Relaxed structures from a DFT study of the aqueous equilibrium [Cr(H2O)6]³⁺ ⇌ [Cr(OH)(H2O)5]²⁺ + H⁺

They can include metastable forms and fragments. Learned potentials proposed many of the starting structures.

A dissolved species (1 Cr, 12 H and 6 O atoms, charge +3, quartet), relaxed in B3LYP-D4 in a continuum of water:
19
pbc="F F F"
Cr 0.042 -0.068 -0.023
O 1.648 0.525 0.995
O 1.226 -0.524 -1.563
O -1.519 -0.68 -1.1
O -0.225 1.77 -0.739
O -1.138 0.312 1.532
O 0.315 -1.913 0.685
H 1.726 1.469 1.224
H 1.907 0.012 1.781
H 0.835 -0.504 -2.456
H 2.094 -0.084 -1.617
H -2.183 -0.015 -1.359
H -2.004 -1.471 -0.8
H -0.502 2.472 -0.122
H 0.472 2.144 -1.309
H -0.826 0.941 2.207
H -2.076 0.512 1.359
H 0.589 -2.605 0.055
H -0.382 -2.295 1.249

A dissolved species (1 Cr, 12 H and 6 O atoms, charge +3, quartet), relaxed in B3LYP-D4 in a continuum of water:
19
pbc="F F F"
Cr -0.075 0.068 -0.015
O 0.197 -0.948 1.676
O 0.11 -1.594 -1.092
O 1.876 0.437 -0.154
O -0.358 1.149 -1.667
O -0.338 1.727 1.063
O -2.043 -0.246 0.067
H -0.446 -1.644 1.904
H 1.086 -1.306 1.854
H 0.608 -2.34 -0.71
H 0.387 -1.507 -2.023
H 2.286 0.986 0.539
H 2.479 -0.308 -0.327
H -1.162 0.982 -2.19
H 0.385 1.236 -2.292
H -0.123 2.579 0.642
H 0.034 1.747 1.964
H -2.367 -1.157 -0.055
H -2.535 0.139 0.815

A dissolved species (1 Cr, 12 H and 6 O atoms, charge +3, quartet), relaxed in B3LYP-D4 in a continuum of water:
19
pbc="F F F"
Cr 0.031 -0.041 -0.033
O -0.745 0.736 -1.694
O 0.952 -1.412 -1.152
O 1.581 1.198 -0.224
O -1.514 -1.286 0.147
O -0.89 1.327 1.082
O 0.852 -0.858 1.586
H 1.732 -1.859 -0.774
H -1.112 1.092 2.002
H 1.426 -0.297 2.14
H 1.684 1.906 0.438
H -1.704 0.645 -1.84
H -1.645 -1.95 -0.555
H -2.388 -0.908 0.355
H -1.665 1.78 0.704
H 1.172 -1.176 -2.071
H -0.502 1.652 -1.925
H 2.463 0.81 -0.373
H 0.271 -1.359 2.187

A dissolved species with 12 outer waters (1 Cr, 36 H and 18 O atoms, charge +3, quartet), relaxed in B3LYP-D4 in a continuum of water:
55
pbc="F F F"
Cr 0.253 -0.346 -0.197
O 2.111 -0.086 0.467
O 1.048 -0.994 -1.934
O -1.616 -0.651 -0.891
O 0.149 1.474 -0.971
O -0.43 0.244 1.574
O 0.276 -2.236 0.524
H 2.383 0.847 0.699
H 2.316 -0.665 1.258
H 0.396 -0.996 -2.694
H 1.874 -0.53 -2.242
H -2.267 0.087 -0.698
H -2.019 -1.503 -0.562
H -0.427 2.162 -0.536
H 0.982 1.929 -1.284
H -0.138 1.147 1.884
H -1.399 0.155 1.8
H 0.875 -2.844 -0.006
H -0.627 -2.658 0.517
O -1.396 3.253 0.268
H -0.858 3.255 1.096
H -1.393 4.161 -0.071
O -3.026 0.091 2.177
H -3.264 0.658 2.926
H -3.34 0.565 1.369
O 2.743 2.46 0.944
H 3.617 2.675 1.304
H 2.756 2.723 -0.007
O 1.824 -3.622 -1.101
H 1.814 -2.839 -1.684
H 2.747 -3.716 -0.816
O 0.362 2.695 2.253
H 0.437 2.959 3.183
H 1.272 2.739 1.869
O -3.263 1.317 -0.226
H -4.013 1.585 -0.779
H -2.707 2.12 -0.083
O 3.304 0.234 -2.746
H 4.092 -0.128 -2.308
H 3.48 0.15 -3.697
O -3.951 -2.499 2.205
H -3.676 -1.554 2.294
H -3.718 -2.915 3.049
O -2.26 -2.988 0.199
H -2.91 -2.917 0.953
H -2.5 -3.772 -0.317
O 2.416 2.617 -1.743
H 2.855 1.857 -2.196
H 2.398 3.35 -2.376
O -0.96 -0.902 -3.648
H -1.523 -0.845 -2.85
H -1.211 -1.733 -4.081
O 2.373 -1.843 2.439
H 1.52 -2.228 2.164
H 2.218 -1.498 3.333

A dissolved species with 12 outer waters (1 Cr, 36 H and 18 O atoms, charge +3, quartet), relaxed in B3LYP-D4 in a continuum of water:
55
pbc="F F F"
Cr 0.016 -0.374 0.209
O 1.864 0.007 0.829
O 0.784 -0.948 -1.541
O -1.842 -0.815 -0.414
O -0.194 1.496 -0.489
O -0.739 0.159 1.98
O 0.186 -2.241 0.906
H 2.158 0.927 1.071
H 2.255 -0.646 1.475
H 0.184 -0.927 -2.338
H 1.645 -0.527 -1.803
H -2.211 -0.139 -1.037
H -1.935 -1.682 -0.898
H -0.649 2.163 0.105
H 0.626 1.941 -0.853
H -0.26 0.919 2.414
H -1.7 0.447 1.934
H 0.204 -2.992 0.23
H -0.515 -2.467 1.586
O -2.327 1.068 -2.29
H -3.07 1.669 -2.454
H -1.622 1.598 -1.869
O -1.705 -2.632 2.712
H -1.492 -3.224 3.451
H -1.703 -1.739 3.096
O 0.111 -4.21 -0.816
H -0.624 -3.87 -1.38
H 0.885 -4.255 -1.398
O 2.593 2.529 1.302
H 3.516 2.694 1.549
H 2.504 2.784 0.353
O 3.095 0.255 -2.249
H 3.859 -0.044 -1.73
H 3.355 0.14 -3.178
O -1.433 3.209 1.12
H -0.821 3.146 1.892
H -1.484 4.146 0.879
O -0.957 -0.926 -3.572
H -1.515 -0.146 -3.349
H -0.681 -0.821 -4.495
O 2.631 -2.037 2.333
H 2.531 -1.946 3.294
H 1.788 -2.425 2.023
O -3.174 1.19 1.83
H -2.789 2.037 1.511
H -3.672 0.836 1.077
O 2.036 2.622 -1.362
H 2.513 1.867 -1.784
H 2.002 3.335 -2.018
O -1.963 -2.94 -2.041
H -1.691 -2.369 -2.797
H -2.806 -3.35 -2.291
O 0.408 2.386 2.939
H 1.263 2.535 2.469
H 0.562 2.584 3.875

A dissolved species with 12 outer waters (1 Cr, 36 H and 18 O atoms, charge +3, quartet), relaxed in B3LYP-D4 in a continuum of water:
55
pbc="F F F"
Cr -0.019 0.108 -0.548
O 1.656 0.662 0.368
O 1.069 -0.228 -2.191
O -1.694 -0.478 -1.495
O -0.314 1.96 -1.247
O -1.062 0.573 1.101
O 0.236 -1.785 -0.006
H 1.79 1.636 0.545
H 1.935 0.161 1.184
H 0.63 -0.831 -2.856
H 2.002 -0.542 -2.051
H -2.339 0.274 -1.668
H -2.222 -1.158 -0.987
H -0.599 2.603 -0.548
H 0.506 2.366 -1.662
H -0.765 0.132 1.948
H -2.061 0.515 1.062
H 1.165 -2.126 0.126
H -0.335 -2.185 0.707
O -1.319 -2.777 1.92
H -1.108 -3.664 2.25
H -1.019 -2.137 2.609
O -0.796 3.412 0.978
H -1.489 4.055 1.193
H -1.047 2.574 1.413
O 2.382 -0.862 2.436
H 3.164 -0.622 2.956
H 2.65 -1.612 1.853
O -3.707 0.428 0.896
H -4.263 0.567 1.678
H -3.772 -0.529 0.668
O 2.743 -2.584 0.364
H 3.191 -2.133 -0.392
H 2.961 -3.526 0.296
O 3.601 -1.075 -1.76
H 4.203 -0.347 -1.531
H 4.014 -1.519 -2.518
O -0.211 -0.704 3.266
H 0.763 -0.789 3.119
H -0.33 -0.334 4.154
O 1.893 3.168 -2.059
H 2.564 2.558 -2.404
H 2.148 3.33 -1.125
O 1.938 3.288 0.718
H 2.509 3.64 1.417
H 1.016 3.544 0.949
O -3.527 1.417 -1.678
H -3.759 1.278 -0.732
H -3.133 2.302 -1.717
O -0.471 -1.763 -3.711
H -0.666 -1.444 -4.606
H -1.193 -1.418 -3.148
O -3.18 -2.091 0.033
H -2.61 -2.469 0.743
H -3.721 -2.818 -0.311
